Relaxed structures: Ti2RhNiSb2

One point defect at a time was put into Ti2RhNiSb2: Ti vacancy (10-fold site); Ni vacancy. The perfect cell has 24 atoms. Its lattice was held, and the atoms relaxed.

A neutral Ti vacancy (10-fold site) in Ti2RhNiSb2 (R3m), 24-atom cell, relaxed in r2SCAN:
{"group": "R3m", "cell": {"a": 8.478, "c": 20.973}, "sites": [["Ni", "3a", 0, 0, 0.3777], ["Ni", "9b", 0.0138, 0.5069, 0.3786], ["Rh", "3a", 0, 0, 0.87], ["Rh", "9b", 0.1679, 0.3357, 0.2099], ["Sb", "3a", 0, 0, 0.2553], ["Sb", "3a", 0, 0, 0.749], ["Sb", "9b", 0.0074, 0.5037, 0.7478], ["Sb", "9b", 0.1718, 0.3435, 0.5906], ["Ti", "3a", 0, 0, 0.5016], ["Ti", "9b", 0.0013, 0.5007, 0.5007], ["Ti", "9b", 0.1679, 0.3358, 0.3361]]}

A neutral Ti vacancy (10-fold site) in Ti2RhNiSb2 (R3m), 24-atom cell, relaxed in PBEsol:
{"group": "R3m", "cell": {"a": 8.423, "c": 20.848}, "sites": [["Ni", "3a", 0, 0, 0.6221], ["Ni", "9b", 0.1731, 0.3462, 0.9546], ["Rh", "3a", 0, 0, 0.1298], ["Rh", "9b", 0.0023, 0.5012, 0.1236], ["Sb", "3a", 0, 0, 0.2511], ["Sb", "3a", 0, 0, 0.7446], ["Sb", "9b", 0.0102, 0.5051, 0.7426], ["Sb", "9b", 0.1706, 0.3412, 0.5856], ["Ti", "3a", 0, 0, 0.4987], ["Ti", "9b", 0.0019, 0.5009, 0.9971], ["Ti", "9b", 0.1671, 0.3343, 0.8327]]}

A neutral Ni vacancy in Ti2RhNiSb2 (R3m), 24-atom cell, relaxed in r2SCAN:
{"group": "R3m", "cell": {"a": 8.478, "c": 20.973}, "sites": [["Ni", "9b", 0.1683, 0.3366, 0.2117], ["Rh", "3a", 0, 0, 0.3754], ["Rh", "9b", 0.0027, 0.5014, 0.3754], ["Sb", "3a", 0, 0, 0.2476], ["Sb", "3a", 0, 0, 0.757], ["Sb", "9b", 0.0026, 0.5013, 0.7565], ["Sb", "9b", 0.1696, 0.3392, 0.5826], ["Ti", "3a", 0, 0, 0.5038], ["Ti", "3a", 0, 0, 0.9916], ["Ti", "9b", 0.0261, 0.5131, 0.5046], ["Ti", "9b", 0.167, 0.3339, 0.3337]]}

A neutral Ni vacancy in Ti2RhNiSb2 (R3m), 24-atom cell, relaxed in PBEsol:
{"group": "R3m", "cell": {"a": 8.423, "c": 20.848}, "sites": [["Ni", "9b", 0.003, 0.5015, 0.1215], ["Rh", "3a", 0, 0, 0.6247], ["Rh", "9b", 0.168, 0.336, 0.9581], ["Sb", "3a", 0, 0, 0.2422], ["Sb", "3a", 0, 0, 0.7524], ["Sb", "9b", 0.0075, 0.5037, 0.751], ["Sb", "9b", 0.1678, 0.3356, 0.5768], ["Ti", "3a", 0, 0, 0.0078], ["Ti", "3a", 0, 0, 0.4959], ["Ti", "9b", 0.0012, 0.5006, 0], ["Ti", "9b", 0.1785, 0.3571, 0.8288]]}
